Relaxed point defects in SrZrO3 (Cmcm)

Each is one defect in a periodic cell, named by the atoms that it adds and removes. Nearby atoms may have rearranged, and its site needn't be the most stable one. Unless it was free, the lattice is the bulk crystal's, which may come from another functional.

One interstitial Ru atom (O48RuSr16Zr16, charge +3, atomic moments summing to 1 μB), loosely relaxed in r2SCAN:
81
Lattice="-8.1759 0 8.2404 -8.1759 0 -8.2404 -8.1759 -8.2667 0" pbc="T T T"
Sr -16.738 -8.059 -6.179
O -13.683 -6.764 -6.182
Sr -12.208 -3.966 -6.178
O -9.917 -1.939 -6.182
O -16.335 -5.879 -4.512
O -12.314 -1.793 -4.512
O -6.692 -0.101 -4.475
Zr -14.271 -6.266 -4.169
O -10.579 -4.063 -4.243
O -14.069 -4.183 -4.101
Zr -10.262 -2.026 -4.088
Zr -10.131 -6.079 -4.045
Zr -6.23 -2.197 -3.984
O -18.14 -8.228 -3.897
O -12.211 -6.423 -3.82
O -8.239 -2.409 -3.696
O -14.57 -6.511 -2.162
Sr -16.175 -4.296 -2.157
Sr -20.388 -8.26 -2.054
Sr -12.215 -8.262 -2.066
O -18.114 -5.852 -2.107
Sr -12.161 -4.279 -2.147
O -14.071 -1.761 -2.093
O -9.932 -5.849 -2.015
Sr -7.994 -4.292 -1.961
O -10.764 -2.099 -2.013
O -5.894 -1.774 -2.03
Sr -8.137 -0.104 -2.049
O -13.943 -4.147 -0.378
O -16.415 -2.405 -0.428
O -8.247 -2.307 -0.353
O -20.387 -6.419 -0.3
O -12.254 -6.445 -0.341
O -9.963 -8.227 -0.225
O -18.103 -8.193 -0.103
Zr -18.308 -6.079 -0.077
Zr -14.407 -2.197 -0.143
Zr -22.446 -6.265 0.045
Zr -14.283 -6.209 -0.031
Zr -10.23 -6.144 0.01
O -5.891 -4.182 -0.026
Zr -6.135 -2.064 0.038
Zr -10.224 -2.048 -0.029
Zr -2.088 -2.025 -0.036
O -16.281 -5.744 0.092
O -18.754 -4.062 0.119
O -14.596 -8.251 0.203
O -10.592 -4.057 0.243
O -14.871 -0.097 0.343
O -8.158 -5.883 0.388
O -4.138 -1.799 0.391
O -12.498 -1.48 0.569
Sr -16.266 -8.229 2.059
Sr -12.386 -8.161 2.056
Sr -19.537 -8.032 2.059
O -10.542 -6.424 2.057
O -18.297 -6.051 2.059
O -14.028 -6.023 2.055
Sr -16.561 -4.108 2.056
Sr -12.372 -4.017 2.063
Sr -8.343 -3.98 2.056
O -14.58 -2.54 2.056
O -6.576 -2.179 2.059
O -9.897 -1.855 2.06
Ru -13.837 -0.618 2.052
O -12.497 -1.479 3.547
O -14.596 -8.251 3.908
O -10.591 -4.059 3.878
O -16.281 -5.737 4.025
Zr -14.286 -6.208 4.147
Zr -10.23 -6.145 4.105
Zr -6.136 -2.063 4.08
Zr -10.223 -2.048 4.147
O -18.105 -8.193 4.224
O -12.254 -6.455 4.448
O -13.942 -4.147 4.483
O -8.246 -2.315 4.473
O -10.765 -2.099 6.131
Sr -8.136 -0.103 6.162
O -14.565 -6.503 6.274
Sr -12.168 -4.275 6.256

One O vacancy (O47Sr16Zr16, charge +2), relaxed in HSE06:
79
Lattice="-8.1759 0 8.2404 -8.1759 0 -8.2404 -8.1759 -8.2667 0" pbc="T T T"
Zr -14.314 -6.193 -8.217
Sr -16.446 -8.124 -6.179
O -13.943 -6.002 -6.172
Sr -12.231 -4.122 -6.195
O -9.808 -1.883 -6.186
O -12.32 -1.925 -4.61
O -16.366 -5.97 -4.426
O -10.423 -4.152 -4.404
O -6.39 -0.003 -4.43
Zr -14.312 -6.2 -4.131
Zr -10.229 -2.084 -4.139
O -14.067 -4.095 -3.905
Zr -14.25 -2.015 -3.909
O -10.036 -0.018 -3.855
O -12.26 -6.429 -3.797
O -8.182 -2.289 -3.757
O -14.672 -6.415 -2.057
O -18.149 -5.894 -2.062
O -9.974 -5.905 -2.058
Sr -16.257 -4.232 -2.075
Sr -8.092 -4.233 -2.064
O -10.596 -2.291 -2.072
O -5.854 -1.642 -2.098
Sr -8.161 -0.057 -2.145
Sr -3.883 -0.019 -2.122
Sr -12.167 -4.316 -2.043
O -14.035 -1.643 -2.029
Sr -12.072 -0.007 -1.986
O -16.351 -2.28 -0.382
O -12.274 -6.456 -0.341
O -20.436 -6.406 -0.313
O -14.09 -4.135 -0.324
O -9.985 -0.009 -0.325
O -1.853 -0.016 -0.275
O -8.12 -2.327 -0.169
Zr -6.076 -2.006 -0.219
O -5.9 -4.079 -0.148
Zr -18.379 -6.209 0
Zr -14.306 -6.202 0.011
Zr -10.243 -6.21 0.003
Zr -18.394 -2.081 0.009
Zr -14.325 -2.072 0.047
Zr -10.227 -2.065 -0.001
O -22.729 -8.264 0.313
O -16.344 -6.003 0.347
O -8.191 -5.979 0.314
O -18.585 -4.147 0.282
O -10.461 -4.14 0.279
O -12.275 -1.828 0.324
O -4.128 -1.904 0.437
O -6.336 -0.055 0.42
O -9.917 -1.846 2.049
Sr -20.565 -8.194 2.057
Sr -12.374 -8.176 2.055
Sr -16.476 -8.107 2.071
O -18.65 -6.53 2.061
O -10.454 -6.503 2.06
O -13.931 -5.939 2.065
Sr -16.484 -4.104 2.064
Sr -8.449 -4.144 2.062
Sr -12.326 -3.993 2.053
O -14.571 -2.442 2.057
O -6.334 -0.047 3.726
O -16.343 -5.992 3.793
O -10.467 -4.141 3.825
O -12.269 -1.824 3.783
Zr -18.384 -6.21 4.119
Zr -14.3 -6.196 4.112
Zr -10.242 -6.209 4.119
Zr -14.324 -2.072 4.067
Zr -10.224 -2.068 4.107
O -8.106 -2.354 4.21
O -14.077 -4.128 4.446
O -9.961 -0.014 4.43
O -12.272 -6.448 4.476
O -14.666 -6.389 6.192
Sr -12.162 -4.313 6.171
O -10.569 -2.3 6.171
Sr -8.152 -0.029 6.265

One O vacancy (O47Sr16Zr16, charge +1, atomic moments summing to 0.3 μB), relaxed in HSE06:
79
Lattice="-8.1759 0 8.2404 -8.1759 0 -8.2404 -8.1759 -8.2667 0" pbc="T T T"
Zr -14.312 -6.2 -8.232
Sr -16.445 -8.126 -6.182
O -13.939 -5.994 -6.182
Sr -12.295 -4.05 -6.183
O -9.822 -1.872 -6.182
O -12.287 -1.865 -4.524
O -16.36 -5.946 -4.442
O -10.452 -4.146 -4.416
O -6.398 -0.001 -4.427
Zr -14.311 -6.2 -4.132
Zr -10.221 -2.078 -4.127
Zr -14.276 -2.038 -3.995
O -14.055 -4.11 -3.874
O -12.262 -6.447 -3.799
O -8.175 -2.317 -3.771
O -9.99 -0.013 -3.833
O -14.673 -6.407 -2.065
O -18.153 -5.877 -2.061
O -9.979 -5.881 -2.059
Sr -12.169 -4.304 -2.052
Sr -16.242 -4.228 -2.064
Sr -8.069 -4.231 -2.064
O -10.594 -2.295 -2.065
O -14.051 -1.676 -2.053
O -5.88 -1.661 -2.073
Sr -8.122 -0.094 -2.1
Sr -3.912 -0.041 -2.096
Sr -12.087 -0.045 -2.022
O -16.351 -2.306 -0.359
O -12.267 -6.454 -0.341
O -20.438 -6.442 -0.323
O -14.07 -4.13 -0.319
O -5.88 -4.109 -0.258
O -8.149 -2.339 -0.26
O -9.97 -0.01 -0.317
O -1.824 -0.012 -0.289
Zr -6.1 -2.042 -0.132
Zr -18.387 -6.208 0.001
Zr -14.305 -6.202 0.003
Zr -10.231 -6.205 0.005
Zr -18.396 -2.077 0.005
Zr -14.318 -2.072 0.027
Zr -10.222 -2.069 -0.001
O -16.347 -5.971 0.335
O -8.184 -5.951 0.324
O -18.62 -4.144 0.294
O -10.472 -4.138 0.296
O -12.271 -1.813 0.327
O -14.566 0 0.305
O -6.358 -0.022 0.339
O -4.111 -1.868 0.396
Sr -20.569 -8.188 2.058
Sr -12.403 -8.191 2.057
Sr -16.445 -8.131 2.058
O -18.635 -6.553 2.059
O -10.46 -6.544 2.06
O -13.935 -5.958 2.061
Sr -16.49 -4.083 2.062
Sr -8.366 -4.082 2.063
Sr -12.336 -3.995 2.058
O -14.558 -2.431 2.058
O -9.88 -1.853 2.058
O -16.347 -5.964 3.792
O -10.478 -4.139 3.822
O -12.271 -1.809 3.787
O -6.363 -0.022 3.772
Zr -18.389 -6.208 4.117
Zr -14.303 -6.201 4.116
Zr -10.231 -6.206 4.115
Zr -14.317 -2.072 4.091
Zr -10.224 -2.069 4.12
O -14.059 -4.13 4.436
O -8.149 -2.345 4.367
O -9.962 -0.01 4.432
O -12.267 -6.46 4.465
O -14.678 -6.41 6.184
Sr -12.164 -4.307 6.172
O -10.593 -2.294 6.18
Sr -8.126 -0.091 6.225

One O vacancy (O47Sr16Zr16), loosely relaxed in HSE06:
79
Lattice="-8.1759 0 8.2404 -8.1759 0 -8.2404 -8.1759 -8.2667 0" pbc="T T T"
Sr -16.356 -8.207 -6.183
O -13.951 -6.229 -6.187
Sr -12.295 -4.065 -6.184
O -9.828 -2.088 -6.182
O -16.36 -5.901 -4.473
O -12.256 -1.759 -4.458
O -14.638 -8.265 -4.154
Zr -14.314 -6.194 -4.126
Zr -10.23 -6.195 -4.119
O -13.999 -4.131 -4.102
O -10.547 -4.134 -4.15
Zr -14.304 -2.057 -4.109
Zr -10.216 -2.066 -4.125
Zr -6.138 -2.063 -4.122
O -9.891 -0.002 -4.099
O -12.271 -6.503 -3.776
O -8.168 -2.38 -3.759
O -14.682 -6.187 -2.061
O -18.035 -6.137 -2.064
O -9.871 -6.145 -2.059
Sr -16.35 -4.225 -2.081
Sr -12.262 -4.174 -2.055
O -10.555 -2.06 -2.06
O -13.9 -2.05 -2.054
O -5.751 -1.979 -2.072
Sr -4.052 -0.09 -2.072
Sr -8.178 -0.027 -2.069
Sr -8.191 -4.228 -2.045
Sr -12.233 -0.103 -2.048
O -20.445 -6.492 -0.361
O -12.27 -6.505 -0.358
O -16.343 -2.365 -0.374
O -8.153 -2.382 -0.296
Zr -18.402 -6.198 -0.008
Zr -14.31 -6.202 0.001
Zr -10.233 -6.201 0.005
Zr -6.136 -6.195 -0.002
O -18.706 -4.136 0.026
O -13.997 -4.139 -0.011
O -10.531 -4.134 0.019
O -5.819 -4.124 -0.042
Zr -18.39 -2.069 0
Zr -14.312 -2.068 -0.005
Zr -10.221 -2.062 0.006
Zr -6.125 -2.067 -0.014
O -14.619 -0.001 0.001
O -9.904 -0.001 -0.048
O -6.44 -0.01 0.043
O -1.733 -0.002 -0.019
O -12.258 -1.764 0.347
O -4.08 -1.782 0.338
O -16.355 -5.916 0.361
O -8.183 -5.91 0.354
Sr -12.32 -8.195 2.049
Sr -20.471 -8.183 2.061
Sr -16.39 -8.152 2.055
O -18.744 -6.295 2.057
O -10.597 -6.26 2.062
O -13.951 -6.207 2.067
Sr -12.283 -4.07 2.059
Sr -16.347 -4.047 2.057
Sr -8.219 -4.046 2.064
O -14.649 -2.128 2.056
O -9.883 -2.076 2.059
O -16.356 -5.905 3.763
O -12.26 -1.763 3.771
Zr -14.308 -6.196 4.124
Zr -10.231 -6.204 4.12
O -13.981 -4.133 4.145
O -10.538 -4.133 4.1
Zr -10.222 -2.06 4.112
O -6.452 -0.014 4.106
O -18.073 -8.265 4.161
O -8.154 -2.381 4.412
O -12.271 -6.509 4.49
O -14.702 -6.179 6.179
Sr -12.25 -4.171 6.177
O -10.561 -2.055 6.176
Sr -8.194 -0.013 6.192

One Zr vacancy (O48Sr16Zr15), relaxed in r2SCAN:
79
Lattice="-8.1759 0 8.2404 -8.1759 0 -8.2404 8.1759 -8.2667 0" pbc="T T T"
Zr -2.074 -6.167 -8.231
Sr -0.161 -8.02 -6.208
O -2.397 -6.526 -6.174
O -6.31 -2.441 -6.244
Sr -4.133 -4.073 -6.025
O 0.016 -5.955 -4.559
O -6.387 -0.003 -4.586
O -2.242 -4.157 -4.373
O -4.091 -1.849 -4.36
Zr 2.031 -6.263 -4.062
Zr -2.054 -6.233 -4.132
Zr -10.222 -2.067 -4.099
Zr -6.167 -2.084 -4.098
Zr -2.04 -2.098 -4.088
O -4.074 -6.505 -3.9
O -9.865 -0.001 -3.885
O -5.833 -4.141 -3.824
O -8.185 -2.396 -3.814
O -6.394 -6.63 -2.208
O 1.544 -6.435 -2.133
Sr 0.005 -4.213 -2.075
O -10.684 -2.171 -2.068
O -5.962 -1.567 -2.099
Sr -3.906 -0.118 -2.054
Sr -4.084 -8.235 -2.01
O -1.962 -5.916 -2.02
Sr -4.046 -4.316 -1.986
O -2.356 -2.339 -2.032
Sr -8.151 -0.206 -2.026
Sr -7.72 -4.576 -1.674
O 2.311 -4.147 -0.516
O 4.007 -6.497 -0.444
O 6.372 -8.239 -0.324
O -5.73 -3.92 -0.323
O -8.238 -2.378 -0.29
O 0.067 -2.123 -0.293
O -1.739 -8.233 -0.235
Zr 2.104 -2.278 -0.068
O -4.188 -6.519 -0.012
Zr 2.038 -6.245 -0.011
Zr -10.278 -2.066 -0.027
Zr -6.142 -2.046 -0.03
Zr -2.054 -2.01 0.029
Zr -1.974 -6.177 0.079
O -10.705 -4.085 0.245
O -12.36 -1.531 0.243
O 1.629 -8.198 0.28
O -0.026 -5.751 0.257
O -2.328 -4.098 0.29
O -4.08 -1.648 0.305
O -8.344 -5.919 0.412
O -5.461 -6.712 0.67
O -5.433 -6.059 1.955
O 2.4 -5.917 1.971
Sr -8.256 -4.06 2.016
Sr -4.214 -3.907 1.962
O -6.393 -2.358 2.048
Sr -0.119 -8.221 2.083
Sr 3.903 -8.164 2.087
O -2.188 -6.556 2.089
O -9.978 -1.863 2.063
O -1.664 -1.835 2.064
Sr -4.041 -8.243 2.207
Sr -0.136 -4.024 2.157
O -6.393 -0.025 3.689
O -0.004 -5.944 3.772
O -2.377 -4.129 3.804
O -4.095 -1.781 3.776
Zr -2.014 -6.164 4.148
Zr 2.028 -6.237 4.129
Zr -6.124 -2.054 4.1
O -5.86 -4.17 4.295
O -8.169 -2.333 4.447
O -9.979 -0.011 4.407
O -4.093 -6.499 4.484
Sr -3.932 -4.315 6.088
Sr -8.114 -0.099 6.145
O -1.772 -5.828 6.18
O -5.947 -1.6 6.187

One interstitial Cl atom (ClO48Sr16Zr16, charge -1), loosely relaxed in r2SCAN:
81
Lattice="-8.1759 0 8.2404 -8.1759 0 -8.2404 -8.1759 -8.2667 0" pbc="T T T"
Sr -16.384 -8.211 -6.193
Sr -12.277 -4.181 -6.237
O -9.777 -2.211 -6.162
O -13.91 -6.17 -6.132
O -12.274 -1.767 -4.56
O -16.354 -5.876 -4.495
O -14.558 -8.259 -4.274
O -18.221 -8.238 -4.277
Zr -10.219 -2.099 -4.153
Zr -14.353 -6.157 -4.054
Zr -10.194 -6.159 -4.054
Zr -6.183 -2.056 -4.069
O -13.984 -4.125 -3.961
O -10.574 -4.128 -3.966
O -12.274 -6.505 -3.673
O -8.206 -2.266 -3.68
Sr -12.275 -0.035 -2.658
O -18.154 -6.378 -2.059
O -9.768 -6.395 -2.052
O -13.93 -1.829 -2.092
O -10.621 -1.832 -2.094
O -14.791 -6.383 -2.05
Sr -16.431 -4.19 -1.95
Sr -8.111 -4.194 -1.959
O -5.801 -1.849 -2.016
Sr -8.27 -0.114 -2.034
Sr -12.276 -4.045 -1.946
Sr -12.269 -8.247 -1.846
O -12.277 -6.136 -0.39
O -16.358 -2.13 -0.403
O -8.192 -2.138 -0.417
O -14.529 -4.11 -0.287
O -10.02 -4.115 -0.296
O -20.45 -5.626 -0.224
O -18.228 -4.156 -0.087
O -6.327 -4.158 -0.085
Zr -22.437 -6.277 0.024
Zr -18.46 -6.279 0.024
Zr -14.361 -6.138 -0.008
Zr -10.189 -6.139 -0.008
Zr -18.361 -2.083 0.031
Zr -6.189 -2.086 0.028
Zr -14.252 -2.019 -0.015
Zr -10.29 -2.02 -0.017
Cl -12.262 -0.073 0.02
O -14.92 -0.015 0.107
O -9.614 -0.016 0.1
O -10.32 -8.25 0.235
O -14.233 -8.248 0.237
O -12.274 -2.762 0.218
O -4.1 -2.234 0.336
O -16.375 -6.118 0.428
O -8.177 -6.123 0.426
Sr -16.308 -4.123 1.876
Sr -8.233 -4.129 1.88
Sr -16.342 -8.208 2.049
Sr -12.272 -8.093 1.99
O -14.011 -5.938 2.045
O -10.542 -5.939 2.042
O -18.817 -6.177 2.106
O -14.553 -2.244 2.069
O -9.987 -2.245 2.066
O -6.603 -2.204 2.078
Sr -12.274 -4.054 2.265
Sr -20.455 -8.106 2.68
O -16.373 -5.863 3.751
O -12.271 -1.916 3.911
O -18.167 -8.259 3.963
O -14.506 -8.234 3.964
Zr -14.353 -6.138 4.113
Zr -10.198 -6.14 4.109
Zr -6.152 -2.096 4.085
O -12.276 -6.347 4.202
Zr -10.185 -2.054 4.167
O -14.091 -4.103 4.389
O -10.452 -4.103 4.386
O -8.166 -2.263 4.568
O -14.574 -6.379 6.186
O -10.567 -1.856 6.224
Sr -8.099 -0.112 6.21
Sr -12.275 -3.963 6.254

One interstitial Cl atom (ClO48Sr16Zr16, charge +1), loosely relaxed in r2SCAN:
81
Lattice="-8.1759 0 8.2404 -8.1759 0 -8.2404 -8.1759 -8.2667 0" pbc="T T T"
Sr -16.499 -8.056 -6.304
Cl -13.811 -5.635 -6.212
Sr -12.029 -3.635 -6.188
O -9.875 -1.843 -6.217
O -14.379 -8.101 -4.972
O -16.312 -5.971 -4.519
O -10.369 -4.054 -4.385
O -12.217 -1.762 -4.428
Zr -10.238 -6.145 -4.151
Zr -10.134 -1.98 -4.127
O -18.115 -8.212 -3.826
Zr -14.34 -6.136 -3.828
O -8.1 -2.199 -3.819
O -12.286 -6.339 -3.661
O -14.115 -4.101 -3.638
O -6.161 -0.048 -3.498
Sr -8.06 -4.129 -2.161
O -18.14 -5.821 -2.096
O -9.942 -5.791 -2.095
Sr -12.124 -4.163 -2.05
O -10.496 -2.212 -2.085
O -5.661 -1.998 -2.061
O -14.069 -1.621 -2.092
Sr -12.079 -0.078 -2.134
Sr -3.93 -0.103 -2.083
O -14.965 -6.258 -1.955
Sr -16.294 -4.094 -2.046
Sr -8.18 -0.105 -1.957
O -20.463 -6.444 -0.475
O -5.956 -4.182 -0.476
O -9.933 -8.221 -0.353
O -12.271 -6.422 -0.409
O -8.142 -2.277 -0.388
O -16.322 -2.242 -0.352
O -14.039 -4.097 -0.322
O -18.183 -8.225 -0.234
Zr -10.215 -6.16 -0.068
Zr -6.09 -2.106 -0.054
Zr -14.315 -6.161 -0.008
Zr -18.416 -6.131 -0.039
Zr -10.182 -2.054 -0.022
Zr -14.28 -2.027 -0.026
O -18.597 -4.064 0.191
O -6.375 -0.001 0.174
O -22.681 -8.215 0.327
O -8.155 -5.965 0.298
O -10.446 -4.104 0.27
O -12.231 -1.829 0.258
O -4.041 -1.77 0.31
O -16.378 -5.952 0.409
Sr -20.411 -8.222 1.899
Sr -12.386 -8.155 2.009
Sr -16.441 -8.067 2.001
O -10.462 -6.517 2.012
O -18.731 -6.4 2.032
O -13.893 -5.968 2.006
Sr -8.282 -4.052 2.009
Sr -16.452 -4.024 2.021
Sr -12.324 -3.998 1.996
O -14.496 -2.468 2.018
O -6.265 -2.49 2.031
O -9.799 -1.813 2.01
O -14.54 -8.265 3.69
O -16.359 -5.936 3.684
O -12.229 -1.786 3.684
O -10.441 -4.1 3.769
Zr -14.307 -6.209 4.009
Zr -10.199 -2.037 4.038
Zr -10.202 -6.159 4.086
Zr -14.237 -2.113 4.081
Zr -6.109 -2.054 4.086
O -18.179 -8.219 4.333
O -12.261 -6.444 4.404
O -14.058 -4.14 4.351
O -8.157 -2.264 4.401
O -14.817 -6.491 6.015
Sr -12.178 -4.168 6.121
O -10.519 -2.223 6.118
Sr -8.15 -0.188 6.055
Zr -14.345 -6.238 7.904
Zr -10.179 -1.99 8.168

One interstitial Cl atom (ClO48Sr16Zr16, atomic moments summing to 0.9 μB), loosely relaxed in r2SCAN:
81
Lattice="-8.1759 0 8.2404 -8.1759 0 -8.2404 -8.1759 -8.2667 0" pbc="T T T"
Sr -16.468 -8.079 -6.33
Cl -13.798 -5.656 -6.205
Sr -12.023 -3.634 -6.191
O -9.861 -1.85 -6.218
O -14.374 -8.15 -5.105
O -16.321 -6.026 -4.519
O -12.213 -1.776 -4.461
O -10.358 -4.055 -4.385
Zr -14.268 -2.103 -4.166
Zr -10.238 -6.144 -4.141
Zr -10.139 -1.98 -4.118
Zr -6.071 -1.909 -4.132
O -18.182 -8.218 -3.798
Zr -14.342 -6.328 -3.844
O -8.109 -2.17 -3.818
O -14.123 -4.127 -3.726
O -12.272 -6.356 -3.648
O -6.144 -0.047 -3.099
Sr -8.029 -4.09 -2.195
O -18.094 -5.88 -2.086
O -9.928 -5.767 -2.088
Sr -12.189 -4.194 -2.082
Sr -16.289 -4.093 -2.105
O -10.536 -2.236 -2.08
O -5.556 -2.15 -2.066
O -14.035 -1.692 -2.107
Sr -12.113 -0.072 -2.134
Sr -3.893 -0.12 -2.051
O -14.968 -6.141 -1.955
Sr -16.446 -8.234 -1.918
O -20.476 -6.385 -0.509
O -9.913 -8.224 -0.368
O -12.264 -6.426 -0.415
O -6.011 -4.177 -0.43
O -16.317 -2.258 -0.375
O -8.146 -2.204 -0.45
O -14.018 -4.099 -0.266
O -18.268 -8.226 -0.201
Zr -10.212 -6.153 -0.063
Zr -6.092 -2.094 -0.09
Zr -14.315 -6.159 -0.023
Zr -18.432 -6.118 -0.021
Zr -10.184 -2.069 -0.019
Zr -14.278 -2.042 -0.019
O -14.531 -8.262 0.155
O -22.685 -8.22 0.193
O -18.592 -4.063 0.197
O -8.16 -5.982 0.343
O -10.423 -4.108 0.313
O -12.229 -1.854 0.279
O -4.032 -1.761 0.303
O -16.384 -5.995 0.421
Sr -20.413 -8.237 1.889
Sr -12.41 -8.167 2.017
Sr -16.415 -8.076 2.021
O -10.478 -6.547 2.018
O -18.76 -6.387 2.042
O -13.886 -5.985 1.997
Sr -8.254 -4.07 2.033
Sr -16.413 -4.011 2.048
Sr -12.371 -3.955 2.041
O -6.271 -2.46 1.996
O -14.519 -2.395 2.017
O -9.767 -1.821 2.011
O -14.519 -8.26 3.724
O -16.369 -5.955 3.658
O -12.211 -1.796 3.67
O -10.41 -4.106 3.784
Zr -14.31 -6.163 4.004
Zr -10.193 -2.031 4.035
Zr -10.211 -6.17 4.075
O -18.156 -8.22 4.338
O -14.103 -4.108 4.255
O -12.268 -6.397 4.435
O -8.147 -2.251 4.385
O -14.844 -6.433 6.006
Sr -8.1 -0.192 6.049
Sr -12.217 -4.162 6.073
O -10.499 -2.243 6.114
Zr -14.365 -6.217 7.897
Zr -10.165 -1.996 8.168

F in place of one O atom (FO47Sr16Zr16, charge +1), loosely relaxed in r2SCAN:
80
Lattice="-8.1759 0 8.2404 -8.1759 0 -8.2404 -8.1759 -8.2667 0" pbc="T T T"
Sr -16.281 -8.118 -6.173
O -14.101 -6.626 -6.211
Sr -12.132 -3.952 -6.154
O -9.981 -2.423 -6.196
O -16.35 -5.902 -4.45
O -12.259 -1.771 -4.455
O -14.022 -4.134 -4.449
O -9.929 -0.001 -4.421
Zr -14.309 -6.202 -4.133
Zr -10.215 -2.067 -4.133
O -14.604 -8.266 -3.82
O -12.265 -6.496 -3.816
O -10.505 -4.133 -3.84
O -8.174 -2.37 -3.831
O -18.043 -6.422 -2.067
O -9.856 -6.406 -2.07
O -14.531 -5.821 -2.072
Sr -12.348 -4.299 -2.098
Sr -16.508 -4.23 -2.075
Sr -8.319 -4.221 -2.088
O -13.93 -2.261 -2.057
O -5.774 -2.287 -2.068
O -10.426 -1.71 -2.073
Sr -12.354 -0.098 -2.092
Sr -8.28 -0.143 -2.074
Sr -4.222 -0.095 -2.082
F -22.825 -8.261 -0.359
O -16.328 -2.319 -0.353
O -14.613 -8.265 -0.319
O -20.463 -6.562 -0.299
O -12.265 -6.5 -0.335
O -18.691 -4.136 -0.318
O -10.526 -4.134 -0.303
O -8.177 -2.383 -0.32
Zr -18.4 -6.204 -0.005
Zr -14.313 -6.232 -0.017
Zr -10.216 -6.201 -0.013
Zr -6.106 -6.057 0.026
Zr -14.281 -2.206 0.003
Zr -10.222 -2.065 -0.008
Zr -6.137 -2.032 -0.01
O -16.351 -5.89 0.305
O -8.154 -5.928 0.312
O -13.982 -4.147 0.315
O -5.808 -4.115 0.333
O -4.086 -1.767 0.309
O -12.287 -1.694 0.261
O -9.91 0 0.29
O -1.747 0 0.279
Sr -12.121 -8.175 2.047
O -14.084 -6.561 2.049
O -10.023 -2.428 2.047
O -14.662 -1.816 2.023
Sr -20.285 -8.179 2.055
Sr -16.256 -8.117 2.064
O -18.755 -5.977 2.052
O -10.578 -6.003 2.05
Sr -16.235 -4.062 2.082
Sr -12.136 -4.031 2.092
Sr -8.069 -4.022 2.069
O -6.507 -1.841 2.05
O -16.348 -5.905 3.805
O -14.022 -4.131 3.808
O -12.265 -1.767 3.805
O -9.916 0 3.831
Zr -18.397 -6.199 4.108
Zr -14.304 -6.203 4.119
Zr -10.216 -6.204 4.114
Zr -14.308 -2.06 4.103
Zr -10.224 -2.067 4.105
Zr -6.128 -2.066 4.109
O -12.263 -6.49 4.424
O -10.507 -4.135 4.398
O -8.175 -2.366 4.426
O -6.422 0 4.427
Sr -12.344 -4.243 6.134
Sr -8.32 -0.15 6.118
O -14.517 -5.846 6.198
O -10.45 -1.716 6.167
Zr -10.214 -2.064 8.23

Na in place of one Sr atom (NaO48Sr15Zr16, charge -1), relaxed in r2SCAN:
80
Lattice="-8.1759 0 8.2404 -8.1759 0 -8.2404 -8.1759 -8.2667 0" pbc="T T T"
Zr -14.346 -6.221 -8.217
O -14.035 -6.489 -6.179
Sr -12.184 -4.008 -6.177
O -10.003 -2.453 -6.18
Na -8.23 -0.103 -6.179
O -18.108 -8.256 -4.429
O -14.005 -4.119 -4.407
O -12.264 -1.747 -4.449
O -16.355 -5.768 -4.346
Zr -18.37 -6.213 -4.139
Zr -14.346 -6.221 -4.143
Zr -10.23 -6.196 -4.113
Zr -14.304 -2.069 -4.114
Zr -10.219 -2.053 -4.127
Zr -6.156 -2.039 -4.137
O -12.273 -6.47 -3.787
O -10.506 -4.125 -3.808
O -8.184 -2.347 -3.763
O -14.554 -8.253 -3.743
O -18.025 -6.423 -2.057
O -9.849 -6.422 -2.06
O -14.529 -5.825 -2.051
Sr -12.376 -4.292 -2.07
Sr -16.492 -4.232 -2.076
O -13.928 -2.281 -2.057
O -5.754 -2.281 -2.061
O -10.466 -1.683 -2.059
Sr -8.281 -0.155 -2.059
Sr -12.421 -0.071 -2.056
Sr -4.245 -0.07 -2.054
Sr -8.315 -4.23 -2.038
O -22.73 -8.253 -0.373
O -16.36 -2.339 -0.359
O -14.6 -8.258 -0.305
O -20.449 -6.46 -0.333
O -12.259 -6.472 -0.317
O -18.679 -4.125 -0.31
O -10.534 -4.122 -0.31
O -8.186 -2.338 -0.328
Zr -18.406 -6.196 -0.004
Zr -14.307 -6.191 -0.003
Zr -10.195 -6.213 0.021
Zr -10.239 -2.072 -0.005
Zr -6.129 -2.069 -0.005
Zr -2.043 -2.051 0.009
Zr -14.332 -2.038 0.018
O -8.179 -5.776 0.23
O -18.123 -8.26 0.315
O -9.933 -8.256 0.312
O -16.356 -5.911 0.336
O -14.041 -4.118 0.315
O -5.834 -4.119 0.292
O -12.277 -1.765 0.348
O -4.089 -1.759 0.334
Sr -20.306 -8.159 2.058
Sr -12.108 -8.167 2.056
Sr -16.255 -8.119 2.065
O -14.072 -6.564 2.061
O -18.78 -5.979 2.062
O -10.595 -5.942 2.062
Sr -16.213 -4.044 2.06
Sr -12.18 -3.977 2.063
Sr -8.034 -4.033 2.059
O -9.993 -2.433 2.061
O -6.521 -1.854 2.061
O -14.711 -1.849 2.06
O -18.122 -8.261 3.808
O -16.356 -5.903 3.787
O -14.039 -4.118 3.806
O -12.277 -1.756 3.777
Zr -14.308 -6.19 4.126
Zr -10.237 -2.073 4.127
O -14.599 -8.258 4.429
O -12.26 -6.48 4.438
O -10.535 -4.122 4.435
O -8.185 -2.343 4.452
O -14.529 -5.823 6.175
Sr -12.377 -4.292 6.186
O -10.468 -1.684 6.182
Sr -8.281 -0.154 6.175
